Relaxed structures from a DFT study of these cases:
- a 2-atom Sb cluster on TiN(111), with a full layer of NH in the places of the next N
- a single Sb adatom on TiN(111), with a full layer of NH in the places of the next N
- a 3-atom Sb cluster on TiN(111), with a full layer of NH in the places of the next N
- a 4-atom Sb cluster on TiN(111), with a full layer of NH in the places of the next N
- a 5-atom Sb cluster on TiN(111), with a full layer of NH in the places of the next N
- a 6-atom Sb cluster on TiN(111), with a full layer of NH in the places of the next N

They can include metastable forms and reference structures, such as a clean host or a free molecule. Learned potentials proposed many of the starting structures, and made any amorphous part.

A slab (H12N48O12Sb2Ti48, net moment 0.1 μB), relaxed in RPBE with the first 48 atoms held:
122
Lattice="10.3475 0 0 -5.1737 8.9612 0 0 0 28.9" pbc="T T F"
O 1.725 0 2
O 6.898 0 2
O -0.862 1.494 2
O 4.311 1.494 2
O 1.725 2.987 2
O 6.898 2.987 2
O -0.862 4.481 2
O 4.311 4.481 2
O -3.449 5.974 2
O 1.725 5.974 2
O -0.862 7.468 2
O 4.311 7.468 2
Ti 3.449 0 2.95
Ti 8.623 0 2.95
Ti 0.862 1.494 2.95
Ti 6.036 1.494 2.95
Ti -1.725 2.987 2.95
Ti 3.449 2.987 2.95
Ti 0.862 4.481 2.95
Ti 6.036 4.481 2.95
Ti -1.725 5.974 2.95
Ti 3.449 5.974 2.95
Ti -4.312 7.468 2.95
Ti 0.862 7.468 2.95
N 0 0 4.17
N 5.174 0 4.17
N 2.587 1.494 4.17
N 7.761 1.494 4.17
N 0 2.987 4.17
N 5.174 2.987 4.17
N -2.587 4.481 4.17
N 2.587 4.481 4.17
N 0 5.974 4.17
N 5.174 5.974 4.17
N -2.587 7.468 4.17
N 2.587 7.468 4.17
Ti 1.725 0 5.389
Ti 6.898 0 5.389
Ti -0.862 1.494 5.389
Ti 4.311 1.494 5.389
Ti 1.725 2.987 5.389
Ti 6.898 2.987 5.389
Ti -0.862 4.481 5.389
Ti 4.311 4.481 5.389
Ti -3.449 5.974 5.389
Ti 1.725 5.974 5.389
Ti -0.862 7.468 5.389
Ti 4.311 7.468 5.389
N 3.449 0.001 6.639
N 8.623 0 6.638
N 0.863 1.494 6.639
N 6.036 1.494 6.64
N -1.724 2.987 6.64
N 3.449 2.987 6.64
N 0.862 4.481 6.64
N 6.036 4.48 6.639
N -1.725 5.974 6.639
N 3.449 5.974 6.638
N -4.311 7.468 6.637
N 0.862 7.468 6.639
Ti 0 0 7.878
Ti 5.172 0.001 7.881
Ti 2.587 1.494 7.882
Ti 7.761 1.492 7.881
Ti 0.002 2.986 7.882
Ti 5.175 2.988 7.881
Ti -2.587 4.48 7.882
Ti 2.587 4.482 7.881
Ti -0.002 5.974 7.881
Ti 5.174 5.974 7.877
Ti -2.587 7.468 7.878
Ti 2.586 7.468 7.878
N 1.724 0.001 9.12
N 6.898 0 9.122
N -0.863 1.494 9.122
N 4.312 1.494 9.123
N 1.724 2.987 9.124
N 6.898 2.987 9.123
N -0.862 4.481 9.123
N 4.312 4.481 9.121
N -3.449 5.974 9.12
N 1.724 5.974 9.122
N -0.862 7.468 9.121
N 4.311 7.468 9.118
Ti 8.625 0 10.371
Ti 0.859 1.49 10.377
Ti 6.036 1.495 10.378
Ti 3.446 2.985 10.377
Ti 8.62 2.99 10.377
Ti 0.862 4.48 10.378
Ti 6.032 4.485 10.378
Ti -1.725 5.978 10.376
Ti 3.451 5.975 10.37
Ti -4.311 7.468 10.363
Ti 0.867 7.468 10.376
Ti -1.725 8.958 10.374
N 5.175 0 11.469
N 10.347 -0.001 11.467
N 2.586 1.492 11.47
N 7.761 1.494 11.469
N -0.002 2.987 11.47
N 5.173 2.987 11.47
N -2.587 4.483 11.469
N 2.586 4.48 11.469
N 0.001 5.975 11.47
N 5.173 5.975 11.466
N -2.585 7.467 11.467
N 2.59 7.468 11.468
H 2.581 1.48 12.49
H 7.771 1.48 12.489
H 0 2.978 12.49
H 5.174 3.001 12.49
H 2.6 4.502 12.489
H 7.75 4.496 12.49
H -0.005 5.983 12.49
H 5.175 6.009 12.487
H -2.618 7.466 12.488
H 2.608 7.465 12.489
H 5.176 8.925 12.488
H -0.006 8.954 12.49
Sb 4.214 7.06 15.799
Sb -3.612 7.309 15.891

A slab (H12N48O12Sb2Ti48), relaxed in PBEsol with the first 48 atoms held:
122
Lattice="10.3475 0 0 -5.1737 8.9612 0 0 0 28.9" pbc="T T F"
O 1.725 0 2
O 6.898 0 2
O -0.862 1.494 2
O 4.311 1.494 2
O 1.725 2.987 2
O 6.898 2.987 2
O -0.862 4.481 2
O 4.311 4.481 2
O -3.449 5.974 2
O 1.725 5.974 2
O -0.862 7.468 2
O 4.311 7.468 2
Ti 3.449 0 2.95
Ti 8.623 0 2.95
Ti 0.862 1.494 2.95
Ti 6.036 1.494 2.95
Ti -1.725 2.987 2.95
Ti 3.449 2.987 2.95
Ti 0.862 4.481 2.95
Ti 6.036 4.481 2.95
Ti -1.725 5.974 2.95
Ti 3.449 5.974 2.95
Ti -4.312 7.468 2.95
Ti 0.862 7.468 2.95
N 0 0 4.17
N 5.174 0 4.17
N 2.587 1.494 4.17
N 7.761 1.494 4.17
N 0 2.987 4.17
N 5.174 2.987 4.17
N -2.587 4.481 4.17
N 2.587 4.481 4.17
N 0 5.974 4.17
N 5.174 5.974 4.17
N -2.587 7.468 4.17
N 2.587 7.468 4.17
Ti 1.725 0 5.389
Ti 6.898 0 5.389
Ti -0.862 1.494 5.389
Ti 4.311 1.494 5.389
Ti 1.725 2.987 5.389
Ti 6.898 2.987 5.389
Ti -0.862 4.481 5.389
Ti 4.311 4.481 5.389
Ti -3.449 5.974 5.389
Ti 1.725 5.974 5.389
Ti -0.862 7.468 5.389
Ti 4.311 7.468 5.389
N 3.449 0.001 6.591
N 8.622 0 6.591
N 0.863 1.494 6.591
N 6.036 1.494 6.593
N -1.725 2.987 6.593
N 3.449 2.988 6.593
N 0.862 4.481 6.593
N 6.036 4.481 6.592
N -1.724 5.974 6.592
N 3.449 5.974 6.591
N -4.311 7.468 6.59
N 0.861 7.468 6.592
Ti -0.001 0.001 7.795
Ti 5.171 0.001 7.801
Ti 2.587 1.495 7.8
Ti 7.76 1.492 7.8
Ti 0.002 2.986 7.8
Ti 5.175 2.988 7.801
Ti -2.587 4.48 7.802
Ti 2.587 4.483 7.801
Ti -0.002 5.974 7.802
Ti 5.174 5.974 7.797
Ti -2.587 7.467 7.796
Ti 2.584 7.468 7.798
N 1.726 0.003 9.006
N 6.898 0.001 9.014
N -0.863 1.496 9.013
N 4.312 1.494 9.014
N 1.723 2.987 9.015
N 6.896 2.989 9.016
N -0.863 4.482 9.015
N 4.311 4.479 9.014
N -3.448 5.971 9.009
N 1.724 5.974 9.014
N -0.859 7.468 9.013
N 4.31 7.468 9.006
Ti 0.858 1.488 10.236
Ti 6.035 1.494 10.237
Ti 3.444 2.983 10.238
Ti 8.619 2.991 10.237
Ti 0.86 4.481 10.237
Ti 6.03 4.487 10.241
Ti -1.728 5.982 10.238
Ti 3.452 5.976 10.232
Ti -4.31 7.469 10.217
Ti 0.87 7.468 10.239
Ti -1.726 8.956 10.233
Ti 3.454 8.96 10.232
N 5.175 0 11.302
N 2.585 1.489 11.303
N 7.76 1.495 11.301
N -0.002 2.988 11.302
N 5.172 2.986 11.303
N -2.588 4.484 11.304
N 2.585 4.479 11.3
N 0.001 5.975 11.303
N 5.173 5.977 11.298
N -2.588 7.47 11.297
N 2.593 7.467 11.302
N -5.172 8.96 11.293
H 2.564 1.449 12.328
H 7.777 1.471 12.324
H -0.001 2.959 12.325
H 5.17 2.999 12.326
H -2.601 4.509 12.327
H 2.597 4.493 12.323
H -0.006 5.985 12.326
H 5.184 6.069 12.324
H -2.652 7.49 12.332
H 2.656 7.471 12.332
H -0.011 8.95 12.325
H 5.199 8.883 12.322
Sb 4.24 7.59 14.754
Sb -3.596 7.794 14.866

A slab (H12N48O12Sb3Ti48, net moment 1.5 μB), relaxed in r2SCAN+rVV10 with the first 48 atoms held:
123
Lattice="10.3475 0 0 -5.1737 8.9612 0 0 0 28.9" pbc="T T F"
O 1.725 0 2
O 6.898 0 2
O -0.862 1.494 2
O 4.311 1.494 2
O 1.725 2.987 2
O 6.898 2.987 2
O -0.862 4.481 2
O 4.311 4.481 2
O -3.449 5.974 2
O 1.725 5.974 2
O -0.862 7.468 2
O 4.311 7.468 2
Ti 3.449 0 2.95
Ti 8.623 0 2.95
Ti 0.862 1.494 2.95
Ti 6.036 1.494 2.95
Ti -1.725 2.987 2.95
Ti 3.449 2.987 2.95
Ti 0.862 4.481 2.95
Ti 6.036 4.481 2.95
Ti -1.725 5.974 2.95
Ti 3.449 5.974 2.95
Ti -4.312 7.468 2.95
Ti 0.862 7.468 2.95
N 0 0 4.17
N 5.174 0 4.17
N 2.587 1.494 4.17
N 7.761 1.494 4.17
N 0 2.987 4.17
N 5.174 2.987 4.17
N -2.587 4.481 4.17
N 2.587 4.481 4.17
N 0 5.974 4.17
N 5.174 5.974 4.17
N -2.587 7.468 4.17
N 2.587 7.468 4.17
Ti 1.725 0 5.389
Ti 6.898 0 5.389
Ti -0.862 1.494 5.389
Ti 4.311 1.494 5.389
Ti 1.725 2.987 5.389
Ti 6.898 2.987 5.389
Ti -0.862 4.481 5.389
Ti 4.311 4.481 5.389
Ti -3.449 5.974 5.389
Ti 1.725 5.974 5.389
Ti -0.862 7.468 5.389
Ti 4.311 7.468 5.389
N 3.449 0.001 6.605
N 8.622 0 6.605
N 0.863 1.494 6.605
N 6.036 1.494 6.606
N -1.724 2.986 6.606
N 3.45 2.989 6.606
N 0.862 4.481 6.607
N 6.037 4.48 6.605
N -1.724 5.973 6.605
N 3.448 5.975 6.605
N -4.311 7.468 6.602
N 0.861 7.468 6.606
Ti 0 -0.001 7.814
Ti 5.172 0.001 7.821
Ti 2.59 1.498 7.82
Ti 7.761 1.492 7.821
Ti 0.001 2.987 7.821
Ti 5.176 2.988 7.821
Ti -2.585 4.476 7.819
Ti 2.586 4.482 7.821
Ti -0.001 5.973 7.821
Ti 5.174 5.975 7.813
Ti -2.587 7.468 7.813
Ti 2.582 7.468 7.819
N 1.725 0.001 9.037
N 6.898 0 9.048
N -0.864 1.497 9.044
N 4.312 1.494 9.048
N 1.724 2.987 9.048
N 6.898 2.987 9.048
N -0.862 4.481 9.048
N 4.31 4.478 9.044
N -3.449 5.973 9.037
N 1.725 5.974 9.048
N -0.859 7.468 9.044
N 4.31 7.468 9.037
Ti 8.628 0.001 10.28
Ti 0.859 1.49 10.28
Ti 6.036 1.494 10.286
Ti -1.729 2.995 10.294
Ti 3.445 2.979 10.294
Ti 0.863 4.481 10.288
Ti 6.033 4.486 10.28
Ti -1.727 5.979 10.279
Ti 3.455 5.975 10.279
Ti -4.311 7.468 10.276
Ti 0.871 7.468 10.294
Ti -1.727 8.956 10.281
N 2.584 1.488 11.341
N 7.762 1.494 11.346
N 0 2.986 11.346
N 5.173 2.989 11.346
N -2.59 4.487 11.341
N 2.588 4.481 11.346
N -0.001 5.975 11.346
N 5.175 5.977 11.332
N -2.589 7.468 11.332
N 2.594 7.468 11.341
N -5.172 8.959 11.332
N -0.001 8.96 11.346
H 2.539 1.411 12.358
H 7.78 1.472 12.362
H 0.007 2.958 12.362
H 5.183 3.016 12.362
H 2.609 4.503 12.362
H -2.636 4.564 12.358
H -0.03 5.982 12.362
H 5.199 6.016 12.356
H -2.636 7.466 12.356
H 2.683 7.468 12.358
H -5.15 8.918 12.356
H -0.028 8.955 12.362
Sb 6.83 6.078 14.846
Sb 4.438 7.472 14.846
Sb -3.507 8.847 14.846

A slab (H12N48O12Sb3Ti48, net moment 1.6 μB), relaxed in r2SCAN+rVV10 with the first 48 atoms held:
123
Lattice="10.3475 0 0 -5.1737 8.9612 0 0 0 28.9" pbc="T T F"
O 1.725 0 2
O 6.898 0 2
O -0.862 1.494 2
O 4.311 1.494 2
O 1.725 2.987 2
O 6.898 2.987 2
O -0.862 4.481 2
O 4.311 4.481 2
O -3.449 5.974 2
O 1.725 5.974 2
O -0.862 7.468 2
O 4.311 7.468 2
Ti 3.449 0 2.95
Ti 8.623 0 2.95
Ti 0.862 1.494 2.95
Ti 6.036 1.494 2.95
Ti -1.725 2.987 2.95
Ti 3.449 2.987 2.95
Ti 0.862 4.481 2.95
Ti 6.036 4.481 2.95
Ti -1.725 5.974 2.95
Ti 3.449 5.974 2.95
Ti -4.312 7.468 2.95
Ti 0.862 7.468 2.95
N 0 0 4.17
N 5.174 0 4.17
N 2.587 1.494 4.17
N 7.761 1.494 4.17
N 0 2.987 4.17
N 5.174 2.987 4.17
N -2.587 4.481 4.17
N 2.587 4.481 4.17
N 0 5.974 4.17
N 5.174 5.974 4.17
N -2.587 7.468 4.17
N 2.587 7.468 4.17
Ti 1.725 0 5.389
Ti 6.898 0 5.389
Ti -0.862 1.494 5.389
Ti 4.311 1.494 5.389
Ti 1.725 2.987 5.389
Ti 6.898 2.987 5.389
Ti -0.862 4.481 5.389
Ti 4.311 4.481 5.389
Ti -3.449 5.974 5.389
Ti 1.725 5.974 5.389
Ti -0.862 7.468 5.389
Ti 4.311 7.468 5.389
N 3.45 0.002 6.607
N 8.623 0 6.606
N 0.863 1.495 6.607
N 6.037 1.492 6.607
N -1.724 2.986 6.607
N 3.449 2.987 6.606
N 0.861 4.481 6.607
N 6.037 4.48 6.602
N -1.724 5.974 6.606
N 3.448 5.974 6.603
N -4.311 7.469 6.602
N 0.861 7.468 6.607
Ti 0.002 0.002 7.817
Ti 5.174 0 7.825
Ti 2.588 1.496 7.824
Ti 7.762 1.492 7.824
Ti 0 2.987 7.823
Ti 5.176 2.986 7.815
Ti -2.586 4.478 7.817
Ti 2.584 4.482 7.817
Ti -0.002 5.974 7.824
Ti 5.174 5.974 7.809
Ti -2.588 7.47 7.815
Ti 2.585 7.466 7.815
N 1.725 0.002 9.046
N 6.896 0.002 9.048
N -0.862 1.496 9.049
N 4.311 1.491 9.048
N 1.723 2.986 9.049
N 6.899 2.986 9.046
N -0.86 4.48 9.049
N 4.31 4.479 9.034
N -3.447 5.974 9.034
N 1.723 5.974 9.046
N -0.86 7.469 9.048
N 4.311 7.47 9.034
Ti 8.622 0 10.28
Ti 0.857 1.486 10.294
Ti 6.03 1.503 10.296
Ti -1.729 2.996 10.294
Ti 3.45 2.987 10.28
Ti 0.872 4.48 10.294
Ti 6.034 4.485 10.268
Ti -1.724 5.975 10.28
Ti 3.454 5.975 10.268
Ti 0.874 7.469 10.296
Ti 6.034 7.464 10.268
Ti -1.73 8.951 10.296
N 2.586 1.491 11.346
N 7.759 1.496 11.346
N 5.169 2.993 11.337
N -2.591 4.488 11.343
N 2.595 4.481 11.343
N 0.003 5.974 11.346
N 5.174 5.974 11.318
N -2.59 7.461 11.337
N 2.594 7.469 11.337
N 5.169 8.954 11.343
N 5.174 0 11.35
N 0 2.987 11.351
H 5.174 5.974 12.339
H 5.174 0.001 12.366
H 2.596 1.502 12.362
H 7.763 1.482 12.362
H 0 2.988 12.366
H 5.147 3.097 12.357
H 2.678 4.515 12.359
H 7.685 4.542 12.359
H -0.012 5.978 12.362
H -2.668 7.39 12.357
H 2.695 7.436 12.357
H 5.158 8.866 12.359
Sb 4.746 4.427 14.865
Sb -3.621 6.366 14.866
Sb 4.057 7.112 14.865

A slab (H12N48O12Sb3Ti48, net moment 1.6 μB), relaxed in r2SCAN+rVV10 with the first 48 atoms held:
123
Lattice="10.3475 0 0 -5.1737 8.9612 0 0 0 28.9" pbc="T T F"
O 1.725 0 2
O 6.898 0 2
O -0.862 1.494 2
O 4.311 1.494 2
O 1.725 2.987 2
O 6.898 2.987 2
O -0.862 4.481 2
O 4.311 4.481 2
O -3.449 5.974 2
O 1.725 5.974 2
O -0.862 7.468 2
O 4.311 7.468 2
Ti 3.449 0 2.95
Ti 8.623 0 2.95
Ti 0.862 1.494 2.95
Ti 6.036 1.494 2.95
Ti -1.725 2.987 2.95
Ti 3.449 2.987 2.95
Ti 0.862 4.481 2.95
Ti 6.036 4.481 2.95
Ti -1.725 5.974 2.95
Ti 3.449 5.974 2.95
Ti -4.312 7.468 2.95
Ti 0.862 7.468 2.95
N 0 0 4.17
N 5.174 0 4.17
N 2.587 1.494 4.17
N 7.761 1.494 4.17
N 0 2.987 4.17
N 5.174 2.987 4.17
N -2.587 4.481 4.17
N 2.587 4.481 4.17
N 0 5.974 4.17
N 5.174 5.974 4.17
N -2.587 7.468 4.17
N 2.587 7.468 4.17
Ti 1.725 0 5.389
Ti 6.898 0 5.389
Ti -0.862 1.494 5.389
Ti 4.311 1.494 5.389
Ti 1.725 2.987 5.389
Ti 6.898 2.987 5.389
Ti -0.862 4.481 5.389
Ti 4.311 4.481 5.389
Ti -3.449 5.974 5.389
Ti 1.725 5.974 5.389
Ti -0.862 7.468 5.389
Ti 4.311 7.468 5.389
N 3.45 0.001 6.607
N 8.623 0 6.606
N 0.863 1.495 6.607
N 6.037 1.492 6.606
N -1.724 2.986 6.606
N 3.449 2.987 6.605
N 0.861 4.481 6.606
N 6.037 4.479 6.603
N -1.724 5.974 6.606
N 3.448 5.975 6.603
N -4.311 7.469 6.603
N 0.861 7.468 6.607
Ti 0.003 0.002 7.816
Ti 5.174 0 7.824
Ti 2.588 1.495 7.823
Ti 7.761 1.492 7.823
Ti 0 2.987 7.824
Ti 5.176 2.985 7.816
Ti 2.585 4.481 7.814
Ti 7.761 4.478 7.816
Ti -0.003 5.974 7.823
Ti 5.173 5.974 7.808
Ti -2.587 7.47 7.818
Ti 2.584 7.467 7.816
N 1.726 0.002 9.048
N 6.896 0.002 9.049
N -0.863 1.497 9.048
N 4.311 1.491 9.048
N 1.722 2.986 9.047
N 6.899 2.986 9.046
N -0.86 4.48 9.048
N 4.311 4.479 9.033
N -3.448 5.974 9.036
N 1.723 5.974 9.045
N -0.86 7.469 9.049
N 4.31 7.469 9.034
Ti 8.621 0.001 10.277
Ti 0.857 1.485 10.295
Ti 6.031 1.502 10.294
Ti -1.728 2.995 10.295
Ti 3.448 2.987 10.276
Ti 0.873 4.479 10.294
Ti 6.034 4.484 10.269
Ti -1.722 5.974 10.281
Ti 3.452 5.974 10.27
Ti 0.871 7.47 10.295
Ti 6.033 7.464 10.272
Ti -1.728 8.954 10.295
N 2.586 1.493 11.346
N 7.76 1.495 11.346
N 5.169 2.994 11.341
N -2.59 4.487 11.34
N 2.594 4.48 11.336
N 0.002 5.974 11.347
N 5.173 5.974 11.318
N -2.591 7.46 11.342
N 2.594 7.468 11.339
N 5.168 8.955 11.339
N 5.174 0 11.351
N 0.001 2.987 11.351
H 5.171 5.972 12.34
H 5.177 0.003 12.367
H 2.6 1.529 12.362
H 7.775 1.476 12.362
H 0.004 2.988 12.366
H 5.152 3.082 12.357
H 2.688 4.507 12.356
H 7.68 4.551 12.357
H -0.005 5.969 12.362
H -2.655 7.404 12.359
H 2.685 7.437 12.357
H 5.141 8.865 12.357
Sb 4.057 4.672 14.866
Sb 6.595 5.8 14.867
Sb 4.338 7.417 14.859

A slab (H12N48O12Sb3Ti48, net moment 1.6 μB), relaxed in r2SCAN+rVV10 with the first 48 atoms held:
123
Lattice="10.3475 0 0 -5.1737 8.9612 0 0 0 28.9" pbc="T T F"
O 1.725 0 2
O 6.898 0 2
O -0.862 1.494 2
O 4.311 1.494 2
O 1.725 2.987 2
O 6.898 2.987 2
O -0.862 4.481 2
O 4.311 4.481 2
O -3.449 5.974 2
O 1.725 5.974 2
O -0.862 7.468 2
O 4.311 7.468 2
Ti 3.449 0 2.95
Ti 8.623 0 2.95
Ti 0.862 1.494 2.95
Ti 6.036 1.494 2.95
Ti -1.725 2.987 2.95
Ti 3.449 2.987 2.95
Ti 0.862 4.481 2.95
Ti 6.036 4.481 2.95
Ti -1.725 5.974 2.95
Ti 3.449 5.974 2.95
Ti -4.312 7.468 2.95
Ti 0.862 7.468 2.95
N 0 0 4.17
N 5.174 0 4.17
N 2.587 1.494 4.17
N 7.761 1.494 4.17
N 0 2.987 4.17
N 5.174 2.987 4.17
N -2.587 4.481 4.17
N 2.587 4.481 4.17
N 0 5.974 4.17
N 5.174 5.974 4.17
N -2.587 7.468 4.17
N 2.587 7.468 4.17
Ti 1.725 0 5.389
Ti 6.898 0 5.389
Ti -0.862 1.494 5.389
Ti 4.311 1.494 5.389
Ti 1.725 2.987 5.389
Ti 6.898 2.987 5.389
Ti -0.862 4.481 5.389
Ti 4.311 4.481 5.389
Ti -3.449 5.974 5.389
Ti 1.725 5.974 5.389
Ti -0.862 7.468 5.389
Ti 4.311 7.468 5.389
N 3.448 0 6.602
N 8.623 0 6.606
N 0.861 1.494 6.607
N 6.037 1.495 6.603
N -1.724 2.989 6.607
N 3.449 2.987 6.606
N 0.863 4.48 6.607
N 6.037 4.482 6.606
N -1.725 5.974 6.605
N 3.45 5.973 6.607
N 0.863 7.467 6.603
N 6.034 7.468 6.606
Ti 5.173 0 7.807
Ti 10.346 0 7.823
Ti 2.585 1.492 7.816
Ti 7.761 1.497 7.816
Ti 0 2.987 7.824
Ti 5.176 2.988 7.816
Ti -2.586 4.483 7.823
Ti 2.588 4.479 7.824
Ti 0.002 5.974 7.815
Ti 5.174 5.974 7.824
Ti -2.589 7.469 7.816
Ti 2.587 7.465 7.816
N 1.724 0 9.046
N 6.9 0 9.033
N -0.86 1.495 9.048
N 4.311 1.495 9.034
N 1.723 2.989 9.049
N 6.899 2.989 9.046
N -0.862 4.478 9.048
N 4.311 4.483 9.048
N 1.725 5.973 9.046
N 6.896 5.973 9.049
N -0.863 7.466 9.034
N 4.314 7.466 9.048
Ti 3.454 0 10.269
Ti 8.626 0 10.278
Ti 0.872 1.495 10.295
Ti 6.034 1.49 10.269
Ti 3.448 2.99 10.28
Ti 8.619 2.977 10.296
Ti 0.856 4.489 10.295
Ti 6.03 4.472 10.294
Ti -1.725 5.972 10.279
Ti 3.445 5.984 10.295
Ti -4.301 7.467 10.294
Ti 0.86 7.471 10.269
N 0.002 0 11.346
N 5.175 0 11.319
N 2.594 1.494 11.341
N 7.758 1.486 11.339
N 5.17 2.98 11.34
N 2.586 4.483 11.346
N 7.76 4.479 11.346
N -0.004 5.981 11.339
N -2.579 7.467 11.341
N 2.584 7.476 11.338
N 0 2.988 11.351
N 5.174 5.974 11.35
H 5.172 0 12.34
H 10.335 0 12.362
H 7.686 1.415 12.356
H 2.687 1.466 12.357
H 5.15 2.884 12.357
H -0.001 2.987 12.366
H -2.582 4.49 12.362
H 2.591 4.475 12.362
H 5.173 5.975 12.366
H -0.025 6.078 12.357
H -2.487 7.493 12.357
H 2.512 7.548 12.356
Sb 4.476 1.374 14.869
Sb -0.721 7.564 14.869
Sb 1.689 8.929 14.858

A slab (H12N48O12Sb3Ti48, net moment 1.5 μB), relaxed in r2SCAN+rVV10 with the first 48 atoms held:
123
Lattice="10.3475 0 0 -5.1737 8.9612 0 0 0 28.9" pbc="T T F"
O 1.725 0 2
O 6.898 0 2
O -0.862 1.494 2
O 4.311 1.494 2
O 1.725 2.987 2
O 6.898 2.987 2
O -0.862 4.481 2
O 4.311 4.481 2
O -3.449 5.974 2
O 1.725 5.974 2
O -0.862 7.468 2
O 4.311 7.468 2
Ti 3.449 0 2.95
Ti 8.623 0 2.95
Ti 0.862 1.494 2.95
Ti 6.036 1.494 2.95
Ti -1.725 2.987 2.95
Ti 3.449 2.987 2.95
Ti 0.862 4.481 2.95
Ti 6.036 4.481 2.95
Ti -1.725 5.974 2.95
Ti 3.449 5.974 2.95
Ti -4.312 7.468 2.95
Ti 0.862 7.468 2.95
N 0 0 4.17
N 5.174 0 4.17
N 2.587 1.494 4.17
N 7.761 1.494 4.17
N 0 2.987 4.17
N 5.174 2.987 4.17
N -2.587 4.481 4.17
N 2.587 4.481 4.17
N 0 5.974 4.17
N 5.174 5.974 4.17
N -2.587 7.468 4.17
N 2.587 7.468 4.17
Ti 1.725 0 5.389
Ti 6.898 0 5.389
Ti -0.862 1.494 5.389
Ti 4.311 1.494 5.389
Ti 1.725 2.987 5.389
Ti 6.898 2.987 5.389
Ti -0.862 4.481 5.389
Ti 4.311 4.481 5.389
Ti -3.449 5.974 5.389
Ti 1.725 5.974 5.389
Ti -0.862 7.468 5.389
Ti 4.311 7.468 5.389
N 3.448 0 6.604
N 8.623 0.001 6.605
N 0.862 1.494 6.606
N 6.037 1.495 6.604
N -1.724 2.988 6.606
N 3.45 2.987 6.606
N 0.863 4.48 6.605
N 6.036 4.481 6.606
N -1.725 5.974 6.605
N 3.45 5.973 6.605
N 0.863 7.467 6.604
N 6.035 7.468 6.606
Ti 5.173 0.001 7.814
Ti 10.346 0 7.821
Ti 2.585 1.494 7.82
Ti 7.762 1.495 7.819
Ti 0.001 2.987 7.823
Ti 5.174 2.989 7.82
Ti -2.586 4.482 7.822
Ti 2.588 4.478 7.821
Ti 0 5.973 7.816
Ti 5.173 5.973 7.822
Ti -2.589 7.468 7.819
Ti 2.588 7.467 7.816
N 1.724 0 9.046
N 6.899 0 9.039
N -0.862 1.494 9.048
N 4.311 1.495 9.042
N 1.725 2.987 9.049
N 6.899 2.988 9.046
N -0.863 4.48 9.047
N 4.312 4.48 9.049
N -3.449 5.974 9.048
N 1.725 5.973 9.042
N -0.863 7.467 9.039
N 4.312 7.468 9.046
Ti 3.453 0 10.275
Ti 0.864 1.494 10.287
Ti 6.034 1.491 10.275
Ti 3.448 2.99 10.287
Ti 8.621 2.983 10.286
Ti 0.86 4.482 10.282
Ti 6.035 4.48 10.288
Ti -1.722 5.973 10.284
Ti 3.449 5.978 10.281
Ti -4.307 7.468 10.285
Ti 0.862 7.469 10.273
Ti 3.449 8.959 10.283
N 0.001 -0.001 11.347
N 5.173 0.002 11.326
N 2.589 1.492 11.346
N 7.757 1.492 11.34
N -0.001 2.988 11.347
N 5.174 2.985 11.347
N -2.586 4.48 11.348
N 2.585 4.484 11.347
N 0.002 5.976 11.337
N 5.173 5.976 11.347
N -2.584 7.47 11.34
N 2.584 7.468 11.337
H 0.018 8.933 12.348
H 2.615 1.458 12.362
H 7.714 1.466 12.358
H 5.191 2.943 12.362
H -0.006 2.998 12.362
H -2.571 4.493 12.364
H 2.575 4.502 12.362
H 0.016 6.016 12.357
H 5.164 5.986 12.362
H -2.542 7.494 12.357
H 2.543 7.475 12.357
H 5.155 8.954 12.363
Sb -0.745 7.415 14.765
Sb 1.708 8.807 14.761
Sb 0.338 8.365 17.084
